Relaxed structures from a DFT study of the reaction O-H* + Si2H6 → O-SiH3* + SiH4 (first ligand exchange) on α-cristobalite SiO2(101) with 4.9 single silanols per nm²

They can include metastable forms and reference structures, such as a clean host or a free molecule. Learned potentials proposed many of the starting structures, and made any amorphous part.

A slab (H18O64Si33), relaxed in r2SCAN+rVV10 with the first 40 atoms held:
115
Lattice="12.8567 0 0 -2.0524 12.6918 0 0 0 25" pbc="T T F"
H 7.08 2.814 6
H 3.353 5.987 6
H -0.375 9.16 6
H 8.755 12.333 6
H 1.73 0.184 6.474
H 10.859 3.357 6.474
H 7.132 6.53 6.474
H 3.405 9.703 6.474
O 5.86 1.102 7.332
O 2.133 4.275 7.332
O 11.262 7.448 7.332
O 7.535 10.621 7.332
Si 6.589 2.542 7.355
Si 2.862 5.715 7.355
Si -0.866 8.888 7.355
Si 8.264 12.061 7.355
Si 2.254 0.294 7.843
O 9.266 0.518 7.774
Si 11.383 3.467 7.843
O 5.539 3.691 7.774
Si 7.656 6.64 7.843
O 1.812 6.864 7.774
Si 3.929 9.813 7.843
O 10.942 10.037 7.774
O 0 2.816 7.898
O 9.129 5.989 7.898
O 5.402 9.162 7.898
O 1.675 12.335 7.898
Si 5.232 0.017 8.345
O 2.383 1.84 8.29
Si 1.505 3.19 8.345
O 11.512 5.013 8.29
Si 10.634 6.363 8.345
O 7.785 8.186 8.29
Si 6.907 9.536 8.345
O 4.058 11.358 8.29
O 7.806 2.577 8.414
O 4.078 5.75 8.414
O 0.351 8.923 8.414
O 9.48 12.096 8.414
Si 10.775 11.238 8.85
Si 9.108 1.721 8.85
O 10.408 2.677 8.863
Si 5.378 4.891 8.853
O 6.679 5.848 8.863
Si 1.65 8.066 8.856
O 2.953 9.021 8.865
O -0.774 12.188 8.866
O 5.261 0.631 9.838
O 1.533 3.832 9.823
O 10.667 7.013 9.819
O 6.911 10.17 9.829
O 5.191 4.304 10.347
O 10.533 10.666 10.34
O 8.936 1.152 10.35
O 1.458 7.51 10.363
O 0.115 2.141 11.238
O 9.189 5.354 11.209
Si 4.604 0.402 11.289
Si 0.872 3.573 11.266
Si 9.985 6.763 11.253
O 5.458 8.541 11.288
Si 6.258 9.949 11.286
O 1.733 11.694 11.282
O 3.596 1.624 11.607
O -0.162 4.766 11.604
O 8.971 7.971 11.588
O 5.265 11.176 11.624
Si 9.42 1.385 11.878
Si 5.671 4.528 11.88
Si 1.925 7.694 11.905
Si 11.044 10.845 11.863
O -0.344 10.197 12.012
O 10.886 0.763 12.137
O 7.145 3.92 12.129
O 3.398 7.09 12.141
O 9.545 2.954 12.239
O 5.783 6.098 12.228
O 2.019 9.253 12.332
O -1.663 12.404 12.262
O 5.752 0.41 12.428
Si 12.44 1.107 12.376
O 2.034 3.607 12.392
Si 8.688 4.316 12.356
O 11.142 6.762 12.384
Si 4.945 7.468 12.397
O 7.436 9.96 12.393
Si 1.171 10.626 12.359
Si 3.358 2.748 12.75
Si -0.399 5.894 12.744
Si 8.741 9.078 12.75
O 8.354 0.636 12.828
O 4.625 3.748 12.839
O 0.874 6.888 12.837
O 10.02 10.066 12.843
Si 5.062 12.295 12.779
O -0.179 1.789 13.838
O 8.914 5.015 13.814
O 1.307 11.368 13.809
O 5.14 8.079 13.887
H 0.731 1.759 14.166
O 3.009 2.022 14.167
H 9.817 4.969 14.157
O -0.758 5.177 14.162
H 6.047 8.175 14.203
O 8.401 8.338 14.158
O 4.932 11.599 14.212
H 3.409 1.16 14.326
H -0.381 4.307 14.329
H 8.705 7.429 14.266
H 1.453 10.803 14.573
H 3.256 9.969 15.273
Si 4.37 10.904 15.57
H 5.465 10.163 16.229
H 3.86 11.963 16.475
